Relaxed structures from a DFT study of an N dangling bond (backed by three Ga) near the interface of HfO2 on GaN(0001)

They can include metastable forms and reference structures, such as a clean host or a free molecule. Learned potentials proposed many of the starting structures, and made any amorphous part.

A reaction's end (Ga75H5Hf36N75O73, net moment 1 μB), relaxed in r2SCAN under constraints:
264
Lattice="11.4785 0 0 -0.4415 11.47 0 0.3635 -0.1144 23.3649" pbc="T T T"
N 6.723 0.431 0.064
N 8.953 2.611 0.078
N 5.77 3.386 0.075
N 2.569 3.983 0.109
N 10.985 4.723 0.142
N 4.883 6.397 0.141
N 10.252 7.867 0.083
N 1 10.253 0.11
N 0.572 1.604 0.179
N 1.837 7.026 0.155
N 7.02 8.648 0.209
N 4.166 9.353 0.226
N 8.009 5.643 0.263
N 3.672 0.981 0.369
N 9.349 10.93 0.564
Ga 4.372 4.576 0.725
Ga 0.548 8.431 0.698
Ga 8.843 9.061 0.747
Ga 8.475 0.871 0.793
Ga 10.734 2.918 0.819
Ga 7.542 3.795 0.771
Ga 1.26 5.261 0.806
Ga 9.842 6.107 0.816
Ga 2.797 10.603 0.771
Ga 5.396 1.633 0.864
Ga 2.251 2.208 0.894
Ga 6.636 6.867 0.942
Ga 3.546 7.608 0.914
Ga 5.854 10.095 0.85
Ga -0.298 11.405 1.001
N 7.576 3.822 2.748
N 4.445 4.579 2.724
N 0.514 8.396 2.709
N 8.463 0.776 2.769
N 5.381 1.545 2.8
N 2.272 2.265 2.831
N 10.679 3.007 2.791
N 1.359 5.32 2.768
N 9.78 6.103 2.776
N 6.667 6.862 2.847
N 3.577 7.627 2.834
N 8.888 9.129 2.751
N 5.83 9.981 2.8
N 2.732 10.67 2.763
N -0.355 11.425 2.905
Ga 6.709 0.279 3.437
Ga 3.611 0.984 3.407
Ga 8.904 2.548 3.416
Ga 5.799 3.339 3.394
Ga 2.699 4.064 3.408
Ga 11.085 4.804 3.415
Ga 8.023 5.593 3.428
Ga 4.891 6.338 3.432
Ga 1.794 7.107 3.407
Ga 10.233 7.89 3.394
Ga 7.131 8.668 3.421
Ga 4.06 9.425 3.412
Ga 0.989 10.137 3.437
Ga 9.317 10.921 3.409
Ga 0.51 1.76 3.473
N 5.807 3.312 5.349
N 6.703 0.241 5.377
N 3.603 0.992 5.359
N 0.499 1.766 5.411
N 8.901 2.531 5.379
N 2.706 4.067 5.367
N 11.091 4.819 5.38
N 8.014 5.596 5.38
N 4.913 6.357 5.378
N 1.812 7.113 5.37
N 10.218 7.885 5.363
N 7.132 8.651 5.375
N 4.049 9.408 5.368
N 0.955 10.158 5.39
N 9.327 10.929 5.368
Ga 8.465 0.74 6.018
Ga 5.372 1.514 5.973
Ga 2.278 2.27 5.987
Ga 10.66 3.045 6.041
Ga 7.575 3.808 5.998
Ga 4.476 4.574 5.992
Ga 1.376 5.332 6.014
Ga 9.78 6.106 6.018
Ga 6.68 6.873 6.012
Ga 3.582 7.63 6.002
Ga 0.494 8.381 6.028
Ga 8.894 9.153 6.027
Ga 5.81 9.923 6.008
Ga 2.724 10.677 6.002
Ga 11.094 11.438 6.002
N 5.383 1.494 7.912
N 2.277 2.268 7.931
N 7.585 3.799 7.949
N 4.487 4.572 7.933
N 2.715 10.676 7.948
N 11.533 -0.016 7.956
N 8.466 0.723 7.971
N 10.669 3.047 8.014
N 1.377 5.332 7.981
N 9.773 6.102 7.981
N 6.676 6.876 7.973
N 3.576 7.627 7.963
N 0.482 8.381 7.985
N 8.891 9.157 7.986
N 5.802 9.913 7.956
Ga 3.617 1 8.539
Ga 5.806 3.275 8.532
Ga 2.727 4.047 8.546
Ga 6.69 0.218 8.591
Ga 0.53 1.75 8.603
Ga 8.89 2.502 8.59
Ga 11.091 4.846 8.648
Ga 7.999 5.593 8.589
Ga 4.903 6.356 8.593
Ga 1.816 7.12 8.612
Ga 7.125 8.665 8.641
Ga 4.042 9.41 8.599
Ga 0.937 10.182 8.569
Ga 9.35 10.929 8.649
Ga 10.19 7.88 8.655
N 6.695 0.202 10.537
N 3.638 1.005 10.46
N 5.812 3.255 10.455
N 2.762 4.032 10.48
N 7.972 5.583 10.537
N 0.928 10.194 10.502
N 0.56 1.761 10.578
N 8.889 2.477 10.559
N 4.875 6.356 10.558
N 1.792 7.114 10.595
N 10.176 7.875 10.615
N 7.111 8.683 10.594
N 4.027 9.416 10.553
N 9.371 10.932 10.616
N 11.097 4.855 10.661
Ga 2.367 2.264 11.13
Ga 10.667 3.025 11.083
Ga 7.545 3.777 11.056
Ga 4.525 4.529 11.113
Ga 1.465 5.272 11.135
Ga 6.663 6.896 11.138
Ga 0.459 8.445 11.125
Ga 2.701 10.715 11.082
Ga 8.434 0.666 11.187
Ga 5.39 1.495 11.156
Ga 3.561 7.654 11.189
Ga 11.573 -0.026 11.263
Ga 9.691 6.115 11.312
Ga 5.764 9.944 11.279
Ga 8.872 9.157 11.359
O 10.587 2.795 12.934
O 7.517 3.66 12.923
O 4.825 4.232 12.932
O 2.077 5.254 12.934
H 8.852 9.241 12.909
O 2.485 11.025 12.861
O 5.353 1.296 12.956
O 2.503 2.384 13.021
O 6.411 6.91 12.977
O 0.611 8.623 12.996
O 0.317 0.072 13.136
O 8.293 0.602 13.113
O 9.213 6.219 13.083
O 3.384 7.867 13.069
O 5.62 9.938 13.139
Hf 8.811 2.458 13.921
Hf 1.534 7.036 13.874
Hf 0.688 1.922 13.986
Hf 6.468 5.117 14.061
Hf 3.908 0.826 14.152
Hf 5.13 8.042 14.178
Hf 3.368 4.341 14.324
Hf 1.221 10.185 14.343
O 4.723 6.038 14.602
O 11.436 5.971 14.653
Hf 6.867 11.072 14.655
Hf 9.437 6.186 15.022
O 6.829 8.99 14.957
O 8.957 4.101 15.068
O 1.879 0.81 15.159
O 1.493 3.397 15.194
O 3.078 10.445 15.153
O 10.46 1.83 15.37
O 3.982 2.539 15.445
O 2.43 5.891 15.395
O 5.544 0.403 15.53
O 7.749 1.699 15.539
O 1.474 8.275 15.452
O 7.44 6.326 15.575
O 6.038 4.097 15.743
O -0.128 10.163 15.835
O 8.55 10.708 15.872
O 4.295 8.38 16.096
O 9.694 7.934 16.249
Hf 0.696 4.933 16.306
Hf 7.827 8.825 16.648
Hf 10.699 0.163 16.682
Hf 5.988 2.228 16.674
Hf 4.171 10.388 16.843
Hf 9.359 3.141 16.924
O 10.005 5.269 16.86
Hf 2.506 2.211 17.016
Hf 2.973 7.119 16.971
O 6.225 10.199 17.076
Hf 0.021 8.572 17.212
O 4.623 5.815 17.27
O 2.404 4.331 17.372
Hf 6.639 5.451 17.377
O 0.813 6.597 17.41
O 0.839 1.189 17.557
O 7.523 3.473 17.587
O 11.389 3.598 17.617
O 3.529 0.517 17.696
O 2.071 8.92 17.839
O 6.791 7.509 17.867
O 9.798 1.438 18.037
O 4.423 2.849 18.077
O 10.586 10.189 18.221
O 6.073 0.933 18.318
O 8.137 9.558 18.653
Hf 3.801 4.737 18.799
O 8.442 5.888 18.803
O 4.428 9.813 18.828
Hf 10.399 5.623 18.865
O 3.078 6.733 19.043
O 10.748 7.616 19.087
Hf 6.348 10.612 19.119
Hf 11.52 2.243 19.186
O 5.863 4.894 19.24
O 2.176 2.676 19.331
Hf 4.263 1.195 19.596
O 10.037 3.699 19.616
Hf 7.718 7.585 19.699
Hf 2.856 8.91 19.697
Hf 9.592 10.471 19.962
O 8.279 0.263 20.276
O 11.354 0.555 20.321
O 2.278 10.688 20.329
O 6.416 9.017 20.519
O 5.649 0.088 20.715
O 5.509 2.535 20.663
O 1.405 5.114 20.707
O 9.064 8.576 20.812
O 1.4 7.91 20.901
O 3.918 4.702 20.965
O 10.107 5.862 21.06
O 4.016 7.901 21.109
Hf 6.125 4.427 21.151
O 6.814 6.478 21.192
O 11.672 2.862 21.267
O 7.906 3.425 21.26
Hf 10.878 7.8 21.251
O 11.09 9.846 21.28
Hf 7.042 1.355 21.446
O 2.93 1.455 21.35
Hf 2.137 3.33 21.441
Hf 2.656 6.433 21.457
Hf 1.401 -0.088 21.609
Hf 9.972 3.907 21.651
H 8.334 10.093 21.951
Hf 5.74 8.064 22.109
H 8.735 10.687 22.169
H 8.278 5.765 22.636
H 3.973 0.958 22.714

A reaction's end (Ga75H5Hf36N75O73, net moment 1 μB), relaxed in r2SCAN:
264
Lattice="11.4785 0 0 -0.4415 11.47 0 0.3635 -0.1144 23.3649" pbc="T T T"
N 6.726 0.42 0.073
N 8.939 2.605 0.096
N 5.774 3.382 0.078
N 2.565 3.979 0.116
N 10.979 4.722 0.143
N 4.893 6.378 0.11
N 1.839 7.028 0.139
N 10.26 7.867 0.083
N 1.004 10.252 0.105
N 0.576 1.599 0.174
N 7 8.63 0.196
N 4.17 9.346 0.201
N 8.012 5.64 0.265
N 3.668 0.981 0.354
N 9.322 10.917 0.531
Ga 4.368 4.57 0.72
Ga 0.56 8.432 0.697
Ga 8.818 9.056 0.684
Ga 8.461 0.866 0.827
Ga 10.727 2.914 0.817
Ga 7.542 3.795 0.782
Ga 1.26 5.266 0.8
Ga 9.839 6.107 0.82
Ga 5.845 10.078 0.833
Ga 2.806 10.595 0.757
Ga 5.394 1.628 0.861
Ga 2.249 2.206 0.897
Ga 6.628 6.858 0.939
Ga 3.56 7.608 0.881
Ga -0.311 11.394 0.984
N 4.444 4.579 2.72
N 0.517 8.398 2.703
N 8.885 9.136 2.717
N 8.458 0.778 2.787
N 5.379 1.544 2.796
N 2.272 2.263 2.832
N 10.678 3.007 2.79
N 7.574 3.824 2.756
N 1.357 5.322 2.763
N 9.779 6.106 2.776
N 6.665 6.861 2.844
N 3.58 7.624 2.811
N 5.828 9.98 2.79
N 2.735 10.67 2.753
N -0.359 11.424 2.89
Ga 6.702 0.275 3.437
Ga 3.611 0.982 3.405
Ga 8.903 2.552 3.421
Ga 5.796 3.339 3.393
Ga 2.698 4.065 3.403
Ga 11.085 4.806 3.412
Ga 8.021 5.596 3.428
Ga 4.889 6.338 3.426
Ga 1.8 7.109 3.396
Ga 10.23 7.898 3.378
Ga 7.131 8.671 3.405
Ga 4.06 9.421 3.4
Ga 0.99 10.142 3.426
Ga 9.316 10.918 3.402
Ga 0.508 1.757 3.467
N 5.806 3.313 5.35
N 6.701 0.241 5.377
N 3.604 0.993 5.357
N 0.499 1.767 5.407
N 8.901 2.534 5.382
N 2.706 4.069 5.363
N 11.092 4.822 5.377
N 8.013 5.599 5.38
N 4.912 6.359 5.373
N 1.815 7.115 5.362
N 10.218 7.89 5.352
N 7.134 8.653 5.364
N 4.049 9.407 5.36
N 0.957 10.161 5.381
N 9.327 10.93 5.363
Ga 8.465 0.741 6.012
Ga 5.372 1.516 5.973
Ga 2.278 2.272 5.983
Ga 10.661 3.048 6.038
Ga 7.574 3.811 5.998
Ga 4.476 4.577 5.99
Ga 1.377 5.336 6.009
Ga 9.781 6.11 6.011
Ga 6.68 6.876 6.007
Ga 3.582 7.631 5.999
Ga 0.495 8.384 6.018
Ga 8.894 9.155 6.021
Ga 5.81 9.922 6.003
Ga 2.726 10.677 5.997
Ga 11.095 11.439 5.996
N 5.384 1.498 7.912
N 2.28 2.272 7.929
N 7.584 3.802 7.949
N 4.488 4.576 7.934
N 2.718 10.678 7.944
N 11.535 -0.014 7.951
N 8.467 0.726 7.968
N 10.67 3.051 8.011
N 1.379 5.336 7.977
N 9.775 6.106 7.976
N 6.675 6.879 7.969
N 3.578 7.629 7.962
N 0.485 8.385 7.977
N 8.891 9.159 7.981
N 5.803 9.913 7.952
Ga 3.619 1.003 8.537
Ga 5.805 3.278 8.533
Ga 2.728 4.052 8.547
Ga 6.691 0.219 8.586
Ga 0.532 1.753 8.597
Ga 8.891 2.506 8.585
Ga 11.093 4.851 8.641
Ga 8 5.599 8.585
Ga 4.904 6.359 8.597
Ga 1.818 7.124 8.61
Ga 10.193 7.885 8.649
Ga 7.126 8.665 8.64
Ga 4.044 9.411 8.597
Ga 0.94 10.185 8.564
Ga 9.352 10.931 8.643
N 6.697 0.203 10.533
N 3.642 1.009 10.46
N 5.81 3.259 10.457
N 2.763 4.039 10.484
N 7.975 5.589 10.534
N 0.933 10.199 10.499
N 0.563 1.766 10.572
N 8.89 2.483 10.557
N 4.877 6.359 10.564
N 1.795 7.12 10.595
N 10.181 7.883 10.609
N 7.114 8.681 10.595
N 4.029 9.418 10.552
N 9.375 10.935 10.609
N 11.101 4.86 10.655
Ga 2.369 2.269 11.127
Ga 10.67 3.031 11.074
Ga 7.544 3.785 11.051
Ga 4.525 4.531 11.124
Ga 1.467 5.28 11.139
Ga 6.666 6.896 11.149
Ga 0.463 8.452 11.122
Ga 2.705 10.719 11.08
Ga 8.438 0.669 11.174
Ga 5.394 1.496 11.157
Ga 3.564 7.659 11.194
Ga 11.577 -0.02 11.257
Ga 9.696 6.121 11.3
Ga 5.767 9.944 11.277
Ga 8.876 9.161 11.355
O 10.593 2.806 12.926
O 7.504 3.668 12.916
O 4.812 4.229 12.948
O 2.072 5.269 12.946
H 8.855 9.251 12.905
O 2.503 11.026 12.862
O 5.37 1.29 12.958
O 2.507 2.388 13.017
O 6.405 6.895 12.99
O 0.62 8.636 12.994
O 0.33 0.082 13.129
O 8.301 0.606 13.1
O 9.227 6.238 13.069
O 3.387 7.871 13.08
O 5.63 9.931 13.137
Hf 8.811 2.468 13.899
Hf 1.531 7.051 13.882
Hf 0.696 1.933 13.98
Hf 6.458 5.1 14.092
Hf 3.925 0.825 14.157
Hf 5.136 8.036 14.188
Hf 3.357 4.353 14.342
Hf 1.232 10.199 14.338
O 4.71 6.033 14.621
Hf 6.883 11.077 14.639
O 11.431 5.986 14.664
O 8.926 4.114 15.043
Hf 9.422 6.198 15.007
O 6.824 8.998 14.968
O 1.892 0.818 15.15
O 1.482 3.419 15.182
O 3.088 10.447 15.166
O 10.455 1.846 15.357
O 3.987 2.535 15.442
O 2.413 5.926 15.416
O 5.566 0.395 15.542
O 7.755 1.712 15.526
O 1.447 8.285 15.471
O 7.428 6.337 15.585
O 6.03 4.1 15.78
O -0.141 10.179 15.804
O 8.552 10.723 15.865
O 4.295 8.376 16.118
O 9.7 7.948 16.22
Hf 0.69 4.953 16.308
Hf 10.705 0.185 16.677
Hf 6.01 2.226 16.697
Hf 7.836 8.832 16.653
O 9.966 5.271 16.839
Hf 9.353 3.143 16.893
Hf 4.197 10.392 16.854
Hf 2.531 2.208 17.009
Hf 2.986 7.116 17.003
O 6.251 10.175 17.11
Hf 0.002 8.599 17.177
O 2.434 4.34 17.324
O 4.644 5.853 17.315
Hf 6.667 5.468 17.428
O 0.845 1.236 17.52
O 0.716 6.591 17.503
O 7.53 3.451 17.593
O 11.365 3.625 17.596
O 3.532 0.5 17.716
O 6.891 7.515 17.919
O 2.059 8.894 17.864
O 9.799 1.45 18.033
O 4.414 2.811 18.099
O 10.632 10.204 18.188
O 6.104 0.906 18.332
O 8.221 9.573 18.664
Hf 3.804 4.701 18.804
Hf 10.383 5.628 18.836
O 8.41 5.805 18.801
O 4.443 9.811 18.832
O 3.048 6.692 19.071
O 10.427 7.656 19.113
Hf 6.399 10.563 19.142
Hf 11.537 2.292 19.175
O 2.097 2.828 19.339
O 5.848 4.84 19.253
Hf 4.333 1.119 19.624
O 10.065 3.742 19.632
Hf 7.938 7.597 19.716
Hf 2.872 8.906 19.709
Hf 9.663 10.504 19.962
O 11.536 0.539 20.186
O 8.333 0.202 20.344
O 6.461 8.929 20.441
O 2.42 10.708 20.378
O 5.717 0.044 20.735
O 5.548 2.496 20.691
O 1.303 5.133 20.821
O 1.368 7.896 20.843
O 3.876 4.689 20.956
O 9.057 8.771 21.006
O 10.027 5.921 21.059
O 4.017 7.901 21.111
Hf 6.142 4.411 21.162
O 6.897 6.458 21.168
O 11.209 9.859 21.208
O 2.948 1.501 21.296
O 11.62 2.816 21.291
O 7.927 3.423 21.268
Hf 10.855 7.837 21.285
Hf 2.637 6.427 21.436
Hf 7.091 1.336 21.476
Hf 2.089 3.342 21.455
Hf 1.474 -0.073 21.588
Hf 9.975 3.949 21.662
H 10.126 0.589 21.824
Hf 5.789 8.022 22.048
H 10.073 -0.019 22.288
H 8.269 5.764 22.638
H 3.984 0.973 22.701

A reaction's end (Ga75H5Hf36N75O73, net moment 1 μB), relaxed in r2SCAN:
264
Lattice="11.4785 0 0 -0.4415 11.47 0 0.3635 -0.1144 23.3649" pbc="T T T"
N 6.718 0.441 0.058
N 8.957 2.618 0.073
N 5.779 3.416 0.054
N 2.565 4.006 0.087
N 10.974 4.739 0.13
N 4.897 6.407 0.088
N 1.825 7.046 0.092
N 10.252 7.885 0.082
N 0.984 10.282 0.12
N 0.571 1.604 0.173
N 6.967 8.638 0.152
N 4.053 9.458 0.244
N 8.01 5.654 0.263
N 9.311 10.94 0.296
N 3.656 1.026 0.379
Ga 4.369 4.59 0.709
Ga 0.552 8.448 0.704
Ga 8.812 9.089 0.697
Ga 8.484 0.871 0.783
Ga 10.736 2.931 0.823
Ga 7.551 3.805 0.778
Ga 1.254 5.286 0.776
Ga 9.834 6.119 0.823
Ga 3.53 7.598 0.846
Ga 5.852 10.113 0.782
Ga 5.393 1.666 0.852
Ga 2.229 2.253 0.901
Ga 2.685 10.724 0.91
Ga 6.63 6.863 0.962
Ga -0.369 11.413 0.98
N 8.457 0.782 2.739
N 7.572 3.837 2.744
N 4.437 4.601 2.704
N 1.353 5.347 2.741
N 0.505 8.42 2.697
N 8.865 9.155 2.695
N 5.798 9.992 2.732
N 5.373 1.569 2.785
N 2.258 2.289 2.831
N 10.673 3.025 2.785
N 9.773 6.122 2.77
N 6.659 6.878 2.848
N 3.575 7.659 2.769
N 2.706 10.709 2.826
N -0.391 11.438 2.876
Ga 6.697 0.289 3.409
Ga 3.607 1.034 3.435
Ga 8.896 2.555 3.41
Ga 5.794 3.362 3.392
Ga 2.689 4.093 3.403
Ga 11.084 4.825 3.412
Ga 8.02 5.606 3.432
Ga 4.875 6.361 3.422
Ga 1.792 7.132 3.39
Ga 10.212 7.915 3.376
Ga 7.116 8.694 3.401
Ga 4.049 9.44 3.416
Ga 9.294 10.93 3.409
Ga 0.496 1.77 3.47
Ga 0.946 10.159 3.455
N 5.804 3.33 5.345
N 10.211 7.905 5.346
N 6.696 0.253 5.353
N 3.601 1.016 5.372
N 0.496 1.778 5.406
N 8.897 2.544 5.37
N 2.703 4.086 5.36
N 11.091 4.837 5.372
N 8.011 5.612 5.378
N 4.904 6.376 5.365
N 1.812 7.134 5.353
N 7.125 8.672 5.354
N 4.044 9.424 5.361
N 0.944 10.177 5.395
N 9.32 10.943 5.362
Ga 11.526 -0.013 6.01
Ga 8.457 0.754 6.011
Ga 5.376 1.532 5.974
Ga 2.271 2.294 5.994
Ga 10.657 3.061 6.036
Ga 7.574 3.823 5.997
Ga 4.473 4.592 5.991
Ga 1.375 5.353 6.01
Ga 9.779 6.124 6.012
Ga 6.675 6.891 6.003
Ga 3.577 7.645 6.005
Ga 0.488 8.395 6.024
Ga 8.887 9.167 6.022
Ga 5.807 9.94 6.005
Ga 2.718 10.697 6.002
N 5.387 1.51 7.912
N 2.28 2.287 7.938
N 7.587 3.814 7.949
N 4.49 4.587 7.935
N 2.717 10.693 7.949
N 11.535 0 7.961
N 8.466 0.738 7.967
N 10.672 3.062 8.009
N 1.381 5.349 7.979
N 9.777 6.119 7.977
N 6.676 6.892 7.967
N 3.578 7.642 7.965
N 0.485 8.396 7.983
N 8.891 9.17 7.981
N 5.803 9.928 7.952
Ga 3.622 1.018 8.542
Ga 5.809 3.29 8.536
Ga 6.692 0.232 8.589
Ga 0.533 1.767 8.605
Ga 8.895 2.519 8.585
Ga 2.73 4.066 8.553
Ga 11.096 4.861 8.643
Ga 8.003 5.61 8.582
Ga 4.907 6.37 8.596
Ga 1.818 7.134 8.615
Ga 7.126 8.677 8.638
Ga 4.044 9.424 8.597
Ga 0.94 10.196 8.569
Ga 9.352 10.941 8.643
Ga 10.193 7.896 8.652
N 6.703 0.213 10.536
N 3.652 1.02 10.469
N 5.82 3.265 10.464
N 2.772 4.049 10.493
N 7.984 5.598 10.536
N 0.939 10.206 10.508
N 0.573 1.773 10.585
N 8.901 2.492 10.561
N 4.885 6.367 10.567
N 1.802 7.126 10.606
N 10.186 7.892 10.615
N 7.119 8.69 10.595
N 4.034 9.428 10.554
N 9.382 10.941 10.61
N 11.11 4.867 10.661
Ga 7.556 3.794 11.048
Ga 2.379 2.279 11.133
Ga 10.68 3.04 11.082
Ga 4.535 4.54 11.124
Ga 1.472 5.286 11.147
Ga 6.674 6.903 11.141
Ga 0.468 8.456 11.127
Ga 2.711 10.729 11.08
Ga 8.448 0.678 11.162
Ga 5.404 1.504 11.169
Ga 3.572 7.667 11.188
Ga 11.582 -0.012 11.259
Ga 9.708 6.128 11.298
Ga 5.773 9.952 11.269
Ga 8.88 9.17 11.355
O 10.611 2.808 12.941
O 7.524 3.672 12.921
H 8.853 9.26 12.908
O 2.517 11.037 12.867
O 5.392 1.286 12.977
O 2.529 2.398 13.035
O 4.831 4.224 12.952
O 2.094 5.263 12.96
O 6.42 6.895 12.989
O 0.639 8.636 13.005
O 0.344 0.088 13.137
O 8.324 0.607 13.089
O 9.249 6.226 13.075
O 3.402 7.873 13.084
O 5.635 9.94 13.133
Hf 8.823 2.467 13.895
Hf 1.56 7.05 13.882
Hf 0.72 1.936 13.983
Hf 6.473 5.102 14.087
Hf 3.94 0.824 14.17
Hf 5.152 8.033 14.175
Hf 3.378 4.344 14.342
Hf 1.245 10.202 14.327
O 4.73 6.028 14.627
Hf 6.891 11.084 14.603
O 11.467 5.976 14.673
O 6.838 8.999 14.946
Hf 9.459 6.173 15.002
O 8.958 4.096 15.062
O 1.899 0.81 15.16
O 1.51 3.405 15.221
O 3.099 10.437 15.166
O 10.479 1.846 15.378
O 2.442 5.924 15.43
O 7.754 1.688 15.498
O 4.009 2.528 15.466
O 1.461 8.277 15.483
O 5.582 0.372 15.554
O 7.464 6.322 15.569
O 6.063 4.09 15.785
O -0.137 10.163 15.787
O 8.567 10.72 15.855
O 4.318 8.363 16.117
O 9.735 7.935 16.209
Hf 0.731 4.956 16.32
Hf 7.869 8.829 16.606
Hf 10.73 0.177 16.664
Hf 6.038 2.207 16.695
O 10.037 5.252 16.837
Hf 4.212 10.372 16.847
Hf 9.408 3.138 16.902
Hf 2.545 2.21 17.047
Hf 3.029 7.107 17.017
Hf 0.036 8.587 17.149
O 6.263 10.129 17.123
O 4.698 5.86 17.325
O 2.474 4.365 17.363
Hf 6.727 5.436 17.411
O 0.862 1.204 17.546
O 0.759 6.589 17.544
O 7.573 3.416 17.58
O 11.425 3.625 17.638
O 3.56 0.489 17.71
O 6.972 7.48 17.879
O 2.114 8.894 17.859
O 9.826 1.425 18.039
O 4.447 2.795 18.112
O 10.714 10.197 18.191
O 6.148 0.888 18.347
O 8.278 9.559 18.621
Hf 3.881 4.696 18.794
Hf 10.464 5.58 18.85
O 8.478 5.745 18.773
O 4.459 9.85 18.852
O 3.158 6.736 19.119
O 10.381 7.628 19.107
Hf 6.44 10.526 19.131
Hf 11.55 2.25 19.192
O 5.914 4.8 19.237
O 2.136 2.725 19.311
Hf 4.355 1.055 19.617
O 10.084 3.7 19.635
Hf 8.072 7.568 19.616
Hf 2.897 8.923 19.712
Hf 9.708 10.457 19.936
O 11.423 0.567 20.336
O 6.518 8.836 20.349
O 8.406 0.12 20.406
O 2.41 10.719 20.381
O 5.759 -0.016 20.743
O 5.569 2.437 20.691
O 1.391 5.133 20.712
O 1.388 7.887 20.808
O 3.937 4.678 20.941
O 9.085 8.745 21.008
Hf 6.193 4.311 21.144
O 10.096 5.888 21.052
O 7.016 6.375 21.122
O 7.962 3.346 21.242
O 4.061 8.004 21.214
O 11.237 9.847 21.215
O 2.977 1.486 21.32
O 0.219 2.867 21.287
Hf 10.882 7.817 21.305
Hf 2.164 3.349 21.413
Hf 2.69 6.434 21.383
Hf 7.14 1.28 21.464
Hf 1.466 -0.045 21.621
Hf 10.012 3.915 21.671
Hf 5.966 7.846 21.944
H 8.278 5.766 22.633
H 4.174 9.468 22.622
H 9.771 10.851 22.649
H 3.95 0.983 22.723
